Relaxed structures: Al0.0625Ga0.9375As0.4375P0.5625/In0.125Al0.375Ga0.5As0.8125Sb0.1875 on GaAs(001)

Each layer is strained to the substrate's lattice, and an alloy is one quasirandom cell.

Bulk In0.125Al0.375Ga0.5As0.8125Sb0.1875, strained in its (001) plane (6 Al, 13 As, 8 Ga, 2 In and 3 Sb atoms), relaxed in r2SCAN+rVV10:
32
Lattice="7.9917 0 0 0 7.9917 0 0 0 11.871" pbc="T T T"
Ga 7.909 4.016 0.636
Ga 4.075 3.996 0.665
Ga 4.024 7.986 0.769
In 7.983 7.98 0.751
Sb 1.982 4.009 2.196
As 6.008 4.016 2.18
As 2.098 7.966 2.265
As 5.911 7.977 2.265
Ga 6.032 1.997 3.599
Al 1.926 1.897 3.711
Ga 5.973 6.005 3.68
Ga 2.04 6.065 3.786
As 7.944 1.861 5.107
As 7.968 6.114 5.105
Sb 4.028 1.995 5.227
As 4.043 6.034 5.217
In 7.909 3.992 6.584
Ga 4.092 4.106 6.681
Al 7.961 7.979 6.691
Al 4.013 7.906 6.798
Sb 2.077 4.008 8.241
As 1.968 7.978 8.179
As 6.012 7.978 8.193
As 5.921 4.008 8.253
Al 5.961 1.979 9.634
Ga 5.975 6.01 9.647
Al 2.024 1.895 9.731
Al 2.009 6.097 9.746
As 7.958 2.056 11.046
As 7.957 5.943 11.045
As 4.026 1.947 11.156
As 4.026 6.037 11.152

A superlattice of the two layers (9 Al, 30 As, 36 Ga, 3 In, 13 P and 5 Sb atoms), relaxed in r2SCAN:
96
Lattice="7.9917 0 0 0 7.9917 0 0 0 34.0641" pbc="T T T"
Ga 7.985 4.005 0.603
Ga 7.917 7.98 0.593
Ga 3.996 4.069 0.737
Ga 4.072 7.921 0.693
P 1.962 4.009 1.98
P 6.025 4.009 1.986
As 1.972 7.984 1.978
P 6.023 7.978 2.029
Ga 6.041 2.015 3.32
Al 1.95 2.05 3.334
Ga 1.966 5.946 3.338
Ga 6.027 5.976 3.325
As 3.997 2.025 4.692
P 7.99 2.027 4.691
As 3.999 5.968 4.705
As 7.989 5.974 4.758
Ga 0 0.068 6.036
Ga 3.996 0.005 6.068
Ga 7.986 3.935 6.122
Ga 4 3.992 6.155
As 1.984 0.019 7.454
As 6.008 0.018 7.453
P 1.985 3.977 7.456
P 6.006 3.978 7.454
Ga 1.995 2.046 8.84
Ga 5.997 2.051 8.833
Ga 1.943 5.947 8.791
Ga 6.048 5.942 8.783
P 4 2.018 10.137
As 4.001 5.981 10.138
P 7.987 2.021 10.153
P 7.986 5.972 10.152
Ga 7.958 0.003 11.439
Ga 4.031 0.058 11.473
Ga 4 3.944 11.506
Ga 7.988 3.994 11.499
As 1.989 0.022 12.846
P 6.004 0.024 12.796
P 2.007 3.977 12.813
P 5.986 3.98 12.812
Ga 2.027 5.929 14.149
Ga 5.97 6.001 14.079
Ga 6.034 2.001 14.153
Al 1.96 2.069 14.221
P 7.969 2.091 15.517
As 7.968 5.921 15.454
As 4.021 2 15.58
As 4.026 5.994 15.573
Ga 7.895 3.993 16.912
In 0.022 0.018 16.974
Ga 4.003 0 17.007
Ga 4.101 3.997 16.993
Sb 1.973 4.005 18.468
As 6.027 4.014 18.485
As 2.098 7.968 18.525
As 5.921 7.977 18.481
Ga 6.03 1.976 19.859
Ga 5.986 6.025 19.935
Al 1.922 1.894 19.974
Ga 2.034 6.065 20.042
As 7.941 1.852 21.366
As 7.97 6.119 21.369
Sb 4.025 1.991 21.481
As 4.046 6.04 21.462
In 7.915 3.988 22.838
Ga 4.098 4.109 22.924
Al 7.963 7.979 22.949
Al 4.011 7.904 23.045
As 1.972 7.977 24.423
As 6.008 7.978 24.435
Sb 2.088 4.007 24.494
As 5.921 4.007 24.5
Al 5.956 1.974 25.875
Ga 5.969 6.014 25.887
Al 2.029 1.885 25.975
Al 2.014 6.103 25.989
As 7.957 2.045 27.276
As 7.955 5.951 27.271
As 4.028 1.929 27.402
As 4.026 6.049 27.399
Ga 4.068 3.992 28.749
Ga 7.913 4.018 28.713
Ga 4.039 7.984 28.917
In 7.967 7.975 28.862
As 6.008 4.016 30.236
Sb 1.978 4.006 30.273
As 2.076 7.954 30.379
As 5.93 7.974 30.43
Ga 6.052 2.049 31.703
Al 1.89 1.903 31.791
Ga 5.979 5.946 31.791
Ga 2.024 6.044 31.884
As 7.946 1.995 33.24
As 7.968 5.992 33.23
Sb 4.007 2.019 33.262
As 4.028 5.977 33.294
